Relaxed structures from a DFT study of interstitial Li at the antiphase boundary on (110) in SiC (F-43m)

They can include metastable forms and reference structures, such as a clean host or a free molecule. Learned potentials proposed many of the starting structures, and made any amorphous part.

A guest at one site (C176LiSi176, charge +1), relaxed in r2SCAN:
353
Lattice="6.1609 -8.7129 0 6.1609 8.7129 0 0 0 34.0665" pbc="T T T"
Si 4.621 -6.327 0.669
Si 7.701 -6.327 0.669
C 6.161 -5.238 0.678
Si 1.54 -1.97 0.669
Si 4.621 -1.97 0.669
Si 7.701 -1.97 0.669
Si 10.781 -1.97 0.669
C 3.08 -0.881 0.678
C 6.161 -0.881 0.678
C 9.241 -0.881 0.678
Si 4.621 2.386 0.669
Si 7.701 2.386 0.669
C 3.08 3.475 0.678
C 6.161 3.475 0.678
C 9.241 3.475 0.678
C 6.161 7.832 0.678
Si 6.161 -8.502 2.218
Si 3.08 -4.146 2.218
Si 6.161 -4.146 2.217
Si 9.241 -4.146 2.217
C 4.621 -3.059 2.204
C 7.701 -3.059 2.204
Si 3.08 0.211 2.218
Si 6.161 0.211 2.218
Si 9.241 0.211 2.218
C 1.54 1.298 2.204
C 4.621 1.298 2.204
C 7.701 1.298 2.205
C 10.781 1.298 2.204
Si 6.161 4.567 2.218
C 4.621 5.654 2.204
C 7.701 5.654 2.205
Si 4.62 -6.326 3.733
Si 7.701 -6.326 3.733
Si 1.54 -1.969 3.733
Si 4.62 -1.969 3.733
Si 7.701 -1.969 3.733
Si 10.781 -1.969 3.733
Si 4.621 2.387 3.733
Si 7.701 2.387 3.733
C 6.161 -5.24 3.772
C 3.08 -0.883 3.773
C 6.161 -0.883 3.773
C 9.241 -0.883 3.773
C 3.08 3.473 3.772
C 6.161 3.473 3.773
C 9.241 3.473 3.773
C 6.161 7.83 3.773
C 4.62 -3.061 5.249
C 7.701 -3.061 5.249
C 1.54 1.295 5.25
C 4.621 1.295 5.249
C 10.781 1.295 5.249
C 4.621 5.652 5.249
Si 6.161 -8.499 5.319
Si 3.08 -4.143 5.319
Si 6.16 -4.142 5.318
Si 9.241 -4.142 5.318
Si 3.08 0.214 5.319
Si 6.161 0.214 5.319
Si 9.241 0.214 5.319
C 7.701 1.295 5.25
Si 6.161 4.57 5.319
C 7.701 5.652 5.25
Si 4.62 -6.335 6.767
Si 7.701 -6.334 6.766
Si 1.54 -1.979 6.768
Si 4.62 -1.979 6.767
Si 7.701 -1.978 6.767
Si 10.781 -1.979 6.767
Si 4.621 2.378 6.767
Si 7.701 2.378 6.768
C 6.16 -5.243 6.901
C 3.08 -0.887 6.904
C 6.161 -0.887 6.904
C 9.241 -0.887 6.904
C 3.08 3.47 6.901
C 6.161 3.47 6.904
C 9.241 3.47 6.904
C 6.161 7.826 6.904
C 6.16 -4.556 8.385
C 3.08 -0.198 8.389
C 6.161 -0.2 8.389
C 9.24 -0.2 8.389
C 3.08 4.157 8.385
C 6.161 4.157 8.39
C 9.241 4.157 8.39
C 6.161 8.515 8.389
Si 4.619 -3.461 8.512
Si 7.701 -3.461 8.511
Si 1.54 0.895 8.512
Si 4.621 0.895 8.512
Si 7.701 0.896 8.514
Si 10.78 0.895 8.512
Si 4.622 5.252 8.512
Si 7.701 5.252 8.514
Si 6.159 -5.657 9.951
C 4.619 -2.377 10.042
C 7.701 -2.381 10.044
Si 3.079 -1.298 9.962
Si 6.161 -1.299 9.962
Si 9.241 -1.299 9.962
C 1.54 1.977 10.046
C 4.62 1.976 10.043
C 7.701 1.976 10.045
C 10.781 1.976 10.043
Si 3.082 3.056 9.951
Si 6.162 3.058 9.964
Si 9.24 3.058 9.963
C 4.622 6.336 10.042
C 7.701 6.333 10.045
Si 6.162 7.415 9.962
C 6.155 -4.552 11.506
Si 4.612 -3.465 11.547
Si 7.701 -3.468 11.55
C 3.081 -0.203 11.526
C 6.161 -0.203 11.52
C 9.24 -0.203 11.52
Si 1.54 0.877 11.546
Si 4.625 0.879 11.546
Si 10.776 0.879 11.546
C 3.085 4.161 11.506
C 6.161 4.154 11.523
C 9.24 4.154 11.523
Si 4.628 5.247 11.547
C 6.159 8.51 11.526
Si 7.701 0.886 11.553
Si 7.701 5.242 11.553
Si 6.103 -5.651 13.014
Si 3.138 3.062 13.014
C 4.624 -2.387 13.092
C 7.701 -2.366 13.083
Si 3.083 -1.304 13.069
Si 6.155 -1.284 13.07
Si 9.247 -1.284 13.07
C 1.54 1.969 13.091
C 4.636 1.966 13.089
C 7.701 1.971 13.094
C 10.765 1.965 13.089
Si 6.171 3.064 13.073
Si 9.23 3.064 13.073
C 4.616 6.326 13.092
C 7.701 6.327 13.094
Si 6.158 7.409 13.069
Li 7.701 -5.649 14.628
C 6.158 -4.558 14.624
Si 4.612 -3.465 14.631
Si 7.701 -3.385 14.631
C 3.092 -0.221 14.624
C 6.16 -0.203 14.624
C 9.241 -0.203 14.624
Si 1.54 0.802 14.63
Si 4.624 0.885 14.631
Si 7.701 0.889 14.631
Si 10.778 0.885 14.631
C 3.082 4.155 14.624
C 6.16 4.15 14.624
C 9.241 4.15 14.624
Si 4.629 5.248 14.631
Si 7.701 5.243 14.631
C 6.149 8.491 14.624
Si 6.102 -5.649 16.234
C 4.624 -2.386 16.172
C 7.701 -2.366 16.182
Si 3.083 -1.303 16.179
Si 6.155 -1.283 16.178
Si 9.247 -1.283 16.178
C 1.54 1.971 16.172
C 4.636 1.966 16.176
C 7.701 1.972 16.171
C 10.765 1.966 16.176
Si 3.139 3.064 16.234
Si 6.171 3.066 16.175
Si 9.23 3.066 16.175
C 4.616 6.326 16.172
C 7.701 6.328 16.171
Si 6.158 7.41 16.179
C 6.155 -4.553 17.734
Si 4.612 -3.464 17.722
Si 7.701 -3.466 17.72
C 3.081 -0.204 17.714
C 6.161 -0.204 17.72
C 9.24 -0.204 17.721
Si 1.54 0.88 17.722
Si 4.625 0.881 17.724
Si 7.701 0.888 17.716
Si 10.776 0.881 17.724
C 3.085 4.16 17.734
C 6.161 4.153 17.717
C 9.24 4.153 17.717
Si 4.628 5.249 17.722
Si 7.701 5.243 17.716
C 6.159 8.509 17.714
C 4.619 -2.38 19.247
C 7.701 -2.384 19.246
C 1.54 1.975 19.244
C 4.62 1.974 19.247
C 7.701 1.974 19.245
C 10.781 1.974 19.247
C 4.622 6.333 19.247
C 7.701 6.331 19.244
Si 6.158 -5.653 19.281
Si 3.079 -1.294 19.27
Si 6.16 -1.295 19.27
Si 9.241 -1.295 19.27
Si 3.082 3.06 19.281
Si 6.162 3.062 19.269
Si 9.24 3.062 19.269
Si 6.162 7.419 19.27
C 6.16 -4.558 20.819
Si 4.619 -3.471 20.786
Si 7.701 -3.472 20.788
C 3.08 -0.201 20.814
C 6.161 -0.202 20.815
C 9.24 -0.202 20.815
Si 1.54 0.884 20.787
Si 4.621 0.884 20.787
Si 7.701 0.885 20.785
Si 10.78 0.884 20.787
C 3.08 4.155 20.819
C 6.161 4.154 20.814
C 9.241 4.154 20.814
Si 4.622 5.242 20.786
Si 7.701 5.241 20.784
C 6.161 8.512 20.814
C 4.62 -2.379 22.292
C 7.701 -2.379 22.293
C 1.54 1.977 22.292
C 4.621 1.977 22.292
C 7.701 1.977 22.291
C 10.781 1.977 22.292
C 4.62 6.334 22.292
C 7.701 6.333 22.291
Si 6.16 -5.655 22.375
Si 3.08 -1.299 22.373
Si 6.16 -1.299 22.373
Si 9.241 -1.299 22.373
Si 3.081 3.057 22.375
Si 6.161 3.058 22.372
Si 9.241 3.058 22.372
Si 6.161 7.414 22.373
Si 4.62 -3.461 23.821
Si 7.701 -3.462 23.821
Si 1.54 0.895 23.821
Si 4.621 0.895 23.821
Si 7.701 0.895 23.82
Si 10.781 0.895 23.821
Si 4.621 5.251 23.821
Si 7.701 5.251 23.82
C 6.16 -4.555 23.948
C 3.08 -0.199 23.946
C 6.161 -0.199 23.946
C 9.241 -0.199 23.946
C 3.08 4.157 23.948
C 6.161 4.157 23.946
C 9.241 4.157 23.946
C 6.161 8.514 23.946
C 6.161 -5.243 25.432
C 3.08 -0.886 25.432
C 6.161 -0.887 25.432
C 9.241 -0.887 25.432
C 3.08 3.47 25.432
C 6.161 3.47 25.431
C 9.241 3.47 25.431
C 6.161 7.826 25.432
Si 4.62 -6.335 25.566
Si 7.701 -6.335 25.566
Si 1.54 -1.979 25.566
Si 4.62 -1.979 25.566
Si 7.701 -1.979 25.566
Si 10.781 -1.979 25.566
Si 4.62 2.378 25.566
Si 7.701 2.378 25.566
Si 6.161 -8.499 27.014
Si 3.08 -4.142 27.014
Si 6.161 -4.142 27.015
Si 9.241 -4.142 27.015
Si 3.08 0.214 27.014
Si 6.161 0.214 27.014
Si 9.241 0.214 27.014
Si 6.161 4.57 27.014
C 4.62 -3.061 27.086
C 7.701 -3.061 27.086
C 1.54 1.295 27.086
C 4.621 1.295 27.086
C 7.701 1.295 27.086
C 10.781 1.295 27.086
C 4.621 5.652 27.086
C 7.701 5.652 27.086
Si 4.62 -6.326 28.6
Si 7.701 -6.326 28.6
C 6.161 -5.239 28.563
Si 1.54 -1.969 28.6
Si 4.621 -1.969 28.6
Si 7.701 -1.969 28.601
Si 10.781 -1.969 28.6
C 3.08 -0.883 28.562
C 6.161 -0.883 28.563
C 9.241 -0.883 28.563
Si 4.621 2.387 28.6
Si 7.701 2.387 28.6
C 3.08 3.473 28.563
C 6.161 3.474 28.562
C 9.241 3.474 28.562
C 6.161 7.83 28.562
Si 6.161 -8.502 30.115
Si 3.08 -4.146 30.115
Si 6.161 -4.146 30.115
Si 9.241 -4.146 30.115
C 4.621 -3.059 30.131
C 7.701 -3.059 30.131
Si 3.08 0.211 30.115
Si 6.161 0.211 30.115
Si 9.241 0.211 30.115
C 1.54 1.298 30.131
C 4.621 1.298 30.131
C 7.701 1.298 30.131
C 10.781 1.298 30.131
Si 6.161 4.567 30.115
C 4.621 5.654 30.131
C 7.701 5.654 30.131
Si 4.621 -6.326 31.664
Si 7.701 -6.327 31.664
C 6.161 -5.238 31.658
Si 1.54 -1.97 31.664
Si 4.621 -1.97 31.664
Si 7.701 -1.97 31.664
Si 10.781 -1.97 31.664
C 3.08 -0.881 31.658
C 6.161 -0.881 31.658
C 9.241 -0.881 31.658
Si 4.621 2.386 31.664
Si 7.701 2.386 31.664
C 3.08 3.475 31.658
C 6.161 3.475 31.658
C 9.241 3.475 31.658
C 6.161 7.832 31.658
Si 6.161 -8.503 33.2
Si 3.08 -4.147 33.2
Si 6.161 -4.147 33.2
Si 9.241 -4.147 33.2
C 4.621 -3.059 33.201
C 7.701 -3.059 33.201
Si 3.08 0.21 33.2
Si 6.161 0.21 33.2
Si 9.241 0.21 33.2
C 1.54 1.298 33.201
C 4.621 1.298 33.201
C 7.701 1.298 33.201
C 10.781 1.298 33.201
Si 6.161 4.566 33.2
C 4.621 5.654 33.201
C 7.701 5.654 33.201

A guest at one site (C176LiSi176, charge +1), relaxed in r2SCAN:
353
Lattice="6.1609 -8.7129 0 6.1609 8.7129 0 0 0 34.0665" pbc="T T T"
Si 4.621 -6.33 0.679
Si 7.701 -6.33 0.68
C 6.161 -5.241 0.682
Si 1.54 -1.973 0.679
Si 4.621 -1.973 0.679
Si 7.701 -1.973 0.679
Si 10.782 -1.973 0.679
C 3.08 -0.884 0.682
C 6.161 -0.884 0.682
C 9.241 -0.884 0.681
Si 4.621 2.383 0.68
Si 7.701 2.383 0.679
C 3.08 3.472 0.682
C 6.161 3.472 0.682
C 9.241 3.472 0.682
C 6.161 7.828 0.682
Si 6.161 -8.505 2.228
Si 3.08 -4.148 2.228
Si 6.161 -4.148 2.228
Si 9.241 -4.148 2.229
C 4.621 -3.061 2.209
C 7.701 -3.061 2.209
Si 3.08 0.208 2.229
Si 6.161 0.208 2.228
Si 9.241 0.208 2.228
C 1.54 1.295 2.209
C 4.621 1.295 2.209
C 7.701 1.295 2.208
C 10.782 1.295 2.208
Si 6.161 4.564 2.228
C 4.621 5.652 2.209
C 7.701 5.652 2.209
Si 4.621 -6.328 3.743
Si 7.701 -6.328 3.743
Si 1.54 -1.971 3.743
Si 4.621 -1.971 3.743
Si 7.701 -1.971 3.743
Si 10.782 -1.971 3.743
Si 4.621 2.385 3.743
Si 7.701 2.385 3.743
C 6.161 -5.241 3.777
C 3.08 -0.885 3.777
C 6.161 -0.885 3.777
C 9.241 -0.885 3.777
C 3.081 3.472 3.777
C 6.161 3.472 3.777
C 9.241 3.472 3.777
C 6.161 7.828 3.777
Si 6.161 -8.5 5.329
Si 3.081 -4.144 5.33
Si 6.161 -4.144 5.33
Si 9.241 -4.144 5.329
C 4.621 -3.063 5.254
C 7.701 -3.063 5.254
Si 3.081 0.212 5.33
Si 6.161 0.212 5.329
Si 9.241 0.212 5.329
C 1.54 1.293 5.254
C 4.621 1.293 5.254
C 7.701 1.293 5.254
C 10.782 1.293 5.254
Si 6.161 4.569 5.33
C 4.621 5.65 5.254
C 7.701 5.65 5.254
Si 4.621 -6.337 6.778
Si 7.701 -6.337 6.778
Si 1.54 -1.981 6.778
Si 4.621 -1.981 6.778
Si 7.701 -1.981 6.778
Si 10.782 -1.981 6.778
Si 4.621 2.376 6.778
Si 7.701 2.376 6.778
C 6.161 -5.244 6.908
C 3.081 -0.888 6.908
C 6.161 -0.888 6.908
C 9.241 -0.887 6.908
C 3.081 3.469 6.908
C 6.161 3.469 6.908
C 9.241 3.469 6.908
C 6.161 7.825 6.908
C 6.161 -4.556 8.394
C 3.081 -0.2 8.394
C 6.161 -0.2 8.393
C 9.242 -0.2 8.393
C 3.081 4.157 8.393
C 6.161 4.157 8.394
C 9.242 4.157 8.394
C 6.161 8.513 8.393
Si 4.621 -3.463 8.523
Si 7.701 -3.463 8.522
Si 1.54 0.893 8.523
Si 4.621 0.893 8.523
Si 7.701 0.894 8.523
Si 10.782 0.894 8.523
Si 4.621 5.25 8.522
Si 7.701 5.25 8.523
Si 6.161 -5.656 9.971
C 4.621 -2.381 10.048
C 7.701 -2.38 10.047
Si 3.081 -1.3 9.971
Si 6.161 -1.3 9.971
Si 9.242 -1.299 9.971
C 1.54 1.976 10.047
C 4.621 1.976 10.047
C 7.701 1.976 10.048
C 10.782 1.976 10.048
Si 3.081 3.057 9.97
Si 6.161 3.057 9.971
Si 9.242 3.057 9.971
C 4.621 6.332 10.047
C 7.701 6.332 10.048
Si 6.161 7.413 9.971
C 6.161 -4.559 11.525
C 3.081 -0.203 11.525
C 6.161 -0.202 11.525
C 9.242 -0.202 11.524
C 3.081 4.154 11.523
C 6.161 4.154 11.525
C 9.242 4.154 11.525
C 6.161 8.511 11.525
Si 4.621 -3.472 11.558
Si 7.701 -3.472 11.557
Si 1.54 0.884 11.557
Si 4.621 0.884 11.557
Si 7.701 0.884 11.558
Si 10.782 0.884 11.558
Si 4.621 5.241 11.557
Si 7.701 5.24 11.558
Si 6.161 -5.652 13.072
C 4.621 -2.383 13.094
C 7.701 -2.382 13.092
Si 3.081 -1.295 13.073
Si 6.161 -1.295 13.072
Si 9.242 -1.295 13.072
C 1.541 1.974 13.093
C 4.621 1.974 13.093
C 7.701 1.974 13.093
C 10.782 1.974 13.093
Si 3.081 3.061 13.069
Si 6.161 3.061 13.072
Si 9.242 3.061 13.073
C 4.621 6.331 13.092
C 7.701 6.33 13.094
Si 6.161 7.418 13.072
C 6.161 -4.559 14.62
Si 4.621 -3.471 14.623
Si 7.701 -3.47 14.619
C 3.081 -0.203 14.621
C 6.161 -0.203 14.62
C 9.242 -0.203 14.619
Si 1.54 0.886 14.621
Si 4.621 0.886 14.621
Si 7.701 0.886 14.622
Si 10.782 0.886 14.622
C 3.081 4.154 14.614
C 6.161 4.153 14.62
C 9.242 4.153 14.621
Si 4.621 5.243 14.619
Si 7.702 5.242 14.623
C 6.161 8.51 14.62
Si 3.081 3.063 16.148
Si 6.161 -5.65 16.158
C 4.621 -2.382 16.165
C 7.701 -2.38 16.161
Si 3.081 -1.294 16.158
Si 6.16 -1.293 16.157
Si 9.242 -1.292 16.156
C 1.541 1.976 16.163
C 4.621 1.975 16.163
C 7.701 1.975 16.164
C 10.782 1.975 16.164
Si 6.162 3.063 16.158
Si 9.242 3.063 16.159
C 4.621 6.333 16.161
C 7.701 6.331 16.165
Si 6.162 7.42 16.157
C 6.161 -4.559 17.708
Si 4.62 -3.47 17.696
Si 7.699 -3.468 17.688
C 3.081 -0.202 17.709
C 6.16 -0.201 17.706
C 9.242 -0.201 17.706
Si 1.54 0.886 17.692
Si 4.621 0.886 17.692
Si 7.702 0.888 17.695
Si 10.782 0.888 17.695
C 3.081 4.157 17.692
C 6.161 4.154 17.708
C 9.242 4.153 17.71
Si 4.623 5.245 17.688
Si 7.702 5.243 17.696
C 6.162 8.512 17.706
Si 6.158 -5.65 19.245
C 4.62 -2.381 19.238
C 7.698 -2.374 19.226
Si 3.081 -1.294 19.245
Si 6.158 -1.29 19.242
Si 9.242 -1.289 19.242
C 1.54 1.976 19.236
C 4.621 1.976 19.236
C 7.702 1.974 19.237
C 10.782 1.974 19.237
Si 3.081 3.059 19.209
Si 6.164 3.063 19.245
Si 9.242 3.062 19.248
C 4.624 6.339 19.226
C 7.702 6.332 19.238
Si 6.165 7.423 19.242
Si 7.688 -3.457 20.746
C 3.081 4.186 20.739
Si 4.635 5.256 20.746
C 6.16 -4.557 20.806
Si 4.617 -3.468 20.767
C 3.081 -0.199 20.806
C 6.161 -0.201 20.808
C 9.242 -0.203 20.806
Si 1.541 0.884 20.762
Si 4.62 0.884 20.762
Si 7.703 0.886 20.765
Si 10.78 0.886 20.765
C 6.162 4.156 20.806
C 9.242 4.154 20.809
Si 7.706 5.245 20.767
C 6.161 8.512 20.808
Si 3.081 3.118 22.217
C 4.619 -2.376 22.29
C 7.706 -2.392 22.276
Si 6.171 -1.315 22.343
C 1.549 1.981 22.295
C 4.612 1.981 22.295
C 7.701 1.973 22.287
C 10.782 1.973 22.287
C 4.616 6.321 22.276
C 7.703 6.337 22.29
Si 6.151 7.398 22.343
Si 6.154 -5.649 22.358
Si 3.081 -1.288 22.355
Si 9.242 -1.301 22.351
Si 6.168 3.064 22.358
Si 9.242 3.06 22.358
Si 4.616 -3.46 23.814
Si 7.694 -3.461 23.808
Si 1.44 0.837 23.803
Si 4.721 0.837 23.803
Si 7.72 0.893 23.811
Si 10.763 0.893 23.811
Si 4.629 5.252 23.808
Si 7.706 5.253 23.814
C 6.157 -4.556 23.945
C 6.207 -0.238 23.941
C 9.242 -0.21 23.94
C 3.081 4.166 23.916
C 6.165 4.157 23.945
C 9.242 4.155 23.942
C 6.116 8.474 23.941
C 3.081 -0.162 23.954
Li 3.081 2.156 24.071
C 6.138 -5.232 25.436
C 3.081 -0.876 25.431
C 6.169 -0.902 25.436
C 9.241 -0.893 25.429
C 3.081 3.452 25.44
C 6.184 3.481 25.436
C 9.242 3.471 25.43
C 6.153 7.811 25.436
Si 4.608 -6.341 25.565
Si 7.627 -6.344 25.612
Si 1.543 -1.984 25.565
Si 4.618 -1.984 25.565
Si 7.708 -1.992 25.565
Si 10.775 -1.992 25.565
Si 4.695 2.369 25.612
Si 7.714 2.371 25.565
Si 6.149 -8.514 27.024
Si 9.241 -4.153 27.032
Si 3.081 -4.146 27.019
Si 6.152 -4.14 27.025
Si 3.081 0.208 27.023
Si 6.173 0.199 27.024
Si 9.241 0.205 27.017
Si 6.17 4.573 27.025
C 4.616 -3.059 27.089
C 7.704 -3.074 27.085
C 1.531 1.283 27.101
C 4.63 1.283 27.101
C 7.704 1.291 27.086
C 10.779 1.291 27.086
C 4.618 5.639 27.085
C 7.706 5.654 27.089
Si 4.618 -6.331 28.607
Si 7.696 -6.331 28.618
C 6.158 -5.243 28.566
Si 1.541 -1.972 28.609
Si 4.62 -1.972 28.609
Si 7.704 -1.979 28.607
Si 10.779 -1.979 28.607
C 3.081 -0.883 28.568
C 6.165 -0.892 28.567
C 9.241 -0.89 28.563
Si 4.626 2.382 28.618
Si 7.704 2.382 28.607
C 3.081 3.462 28.568
C 6.163 3.47 28.566
C 9.241 3.47 28.564
C 6.157 7.82 28.567
Si 6.158 -8.508 30.126
Si 9.241 -4.152 30.128
Si 3.081 -4.15 30.124
Si 6.159 -4.15 30.126
C 4.62 -3.062 30.134
C 7.702 -3.065 30.134
Si 3.08 0.207 30.128
Si 6.164 0.204 30.126
Si 9.241 0.205 30.123
C 1.538 1.292 30.138
C 4.623 1.292 30.138
C 7.702 1.293 30.133
C 10.781 1.293 30.133
Si 6.162 4.563 30.126
C 4.62 5.648 30.134
C 7.702 5.651 30.134
Si 4.62 -6.331 31.673
Si 7.7 -6.331 31.677
C 6.16 -5.242 31.662
Si 1.54 -1.974 31.675
Si 4.621 -1.974 31.675
Si 7.702 -1.975 31.674
Si 10.781 -1.975 31.674
C 3.08 -0.885 31.662
C 6.162 -0.886 31.662
C 9.241 -0.886 31.66
Si 4.622 2.382 31.677
Si 7.702 2.382 31.673
C 3.08 3.469 31.663
C 6.162 3.471 31.662
C 9.241 3.471 31.661
C 6.16 7.827 31.662
Si 6.16 -8.507 33.21
Si 3.08 -4.15 33.21
Si 6.161 -4.15 33.21
Si 9.241 -4.151 33.211
C 4.621 -3.062 33.205
C 7.701 -3.063 33.205
Si 3.08 0.206 33.211
Si 6.161 0.206 33.21
Si 9.241 0.206 33.209
C 1.54 1.294 33.206
C 4.621 1.294 33.206
C 7.701 1.294 33.204
C 10.781 1.294 33.204
Si 6.161 4.563 33.21
C 4.621 5.65 33.205
C 7.701 5.651 33.205
